Relaxed surfaces of GaAlSb2 (P-4m2)

Miller indices refer to the conventional cell with roughly a = 4.4 Å, c = 6.2 Å. A slab's termination, or an adsorbate's site, needn't be the most stable one. Unless it was free, the lattice is the bulk crystal's, which may come from another functional.

A (100) slab (4 Al, 4 Ga and 8 Sb atoms), relaxed in r2SCAN with the first 8 atoms held:
16
Lattice="4.3529 0 0 0 6.1553 0 0 0 29.5153" pbc="T T F"
Al 2.176 3.078 11.493
Sb 0 4.623 11.493
Ga 0 0 13.669
Sb 2.176 1.532 13.669
Al 2.176 3.078 15.846
Sb 0 4.623 15.846
Ga 0 0 18.022
Sb 2.176 1.532 18.022
Sb 0 4.823 6.897
Al 2.176 3.528 7.649
Sb 2.176 1.496 9.327
Ga 0 6.103 9.252
Sb 0 4.571 20.168
Al 2.176 3.018 20.272
Ga 0 0.439 21.838
Sb 2.176 1.701 22.62

A (112) slab (7 Al, 7 Ga and 14 Sb atoms), relaxed in r2SCAN:
28
Lattice="6.156 0 0 0 8.7054 0 0 0 27.3474" pbc="T T F"
Sb 1.408 4.365 6.893
Sb 1.448 8.695 6.88
Al 2.695 2.185 7.667
Ga 2.714 6.52 7.664
Al 0.126 0.007 9.218
Ga 0.119 4.351 9.246
Sb 4.726 2.182 9.344
Sb 4.733 6.528 9.347
Sb 1.604 0.005 11.474
Ga 3.157 2.172 11.514
Sb 1.615 4.347 11.475
Al 3.158 6.533 11.516
Sb 4.707 2.168 13.668
Al 0.089 4.352 13.674
Sb 4.707 6.535 13.679
Ga 0.093 8.704 13.674
Al 3.158 2.17 15.832
Ga 3.157 6.532 15.834
Sb 1.615 4.356 15.873
Sb 1.604 8.698 15.874
Sb 4.733 2.175 18
Sb 4.726 6.521 18.003
Ga 0.119 4.353 18.101
Al 0.126 8.696 18.13
Ga 2.714 2.184 19.683
Al 2.695 6.519 19.68
Sb 1.448 0.009 20.467
Sb 1.408 4.338 20.454

A (001) slab (6 Al, 6 Ga and 12 Sb atoms), relaxed in r2SCAN:
24
Lattice="6.156 0 0 0 6.156 0 0 0 32.7458" pbc="T T F"
Ga 0 0 8.501
Sb 1.766 1.766 8.55
Sb 4.39 4.39 8.55
Al 3.078 0 10.197
Al 0 3.078 10.197
Sb 4.624 1.532 11.764
Sb 1.532 4.624 11.764
Ga 0 0 13.306
Ga 3.078 3.078 13.283
Sb 1.543 1.543 14.827
Sb 4.613 4.613 14.827
Al 3.078 0 16.373
Al 0 3.078 16.373
Sb 4.621 1.535 17.919
Sb 1.535 4.621 17.919
Ga 3.078 3.078 19.44
Ga 0 0 19.463
Sb 1.546 1.546 20.982
Sb 4.609 4.609 20.982
Al 3.078 0 22.549
Al 0 3.078 22.549
Sb 4.844 1.312 24.196
Ga 3.078 3.078 24.245
Sb 1.312 4.844 24.196

A (211) slab (7 Al, 7 Ga and 14 Sb atoms), relaxed in r2SCAN with the first 12 atoms held:
28
Lattice="7.5389 0 0 -2.5122 8.335 0 0 0 25.8825" pbc="T T F"
Sb 7.533 0.003 10.852
Sb -1.251 4.164 10.856
Al 3.769 3.41 11.318
Ga 2.513 7.577 11.318
Sb 3.775 1.134 12.712
Sb 2.508 5.308 12.708
Al 1.256 0.379 13.174
Ga 0 4.547 13.174
Sb -0.006 2.277 14.564
Sb -1.251 6.438 14.568
Ga 5.026 1.516 15.03
Al 3.769 5.683 15.03
Sb 6.19 2.61 6.95
Sb 5.322 5.412 6.973
Al 4.168 1.394 8.074
Ga 2.987 5.308 8.097
Sb 1.315 7.21 8.906
Sb 2.318 2.968 9.051
Ga -0.248 2.242 9.402
Al -1.298 6.37 9.37
Sb 3.74 3.408 16.387
Sb 2.419 7.541 16.385
Al 1.238 2.618 17.015
Ga -0.138 6.797 17.003
Al 6.512 0.598 17.979
Ga 5.81 3.032 18.006
Sb 0.216 4.638 18.504
Sb 1.479 0.414 18.556
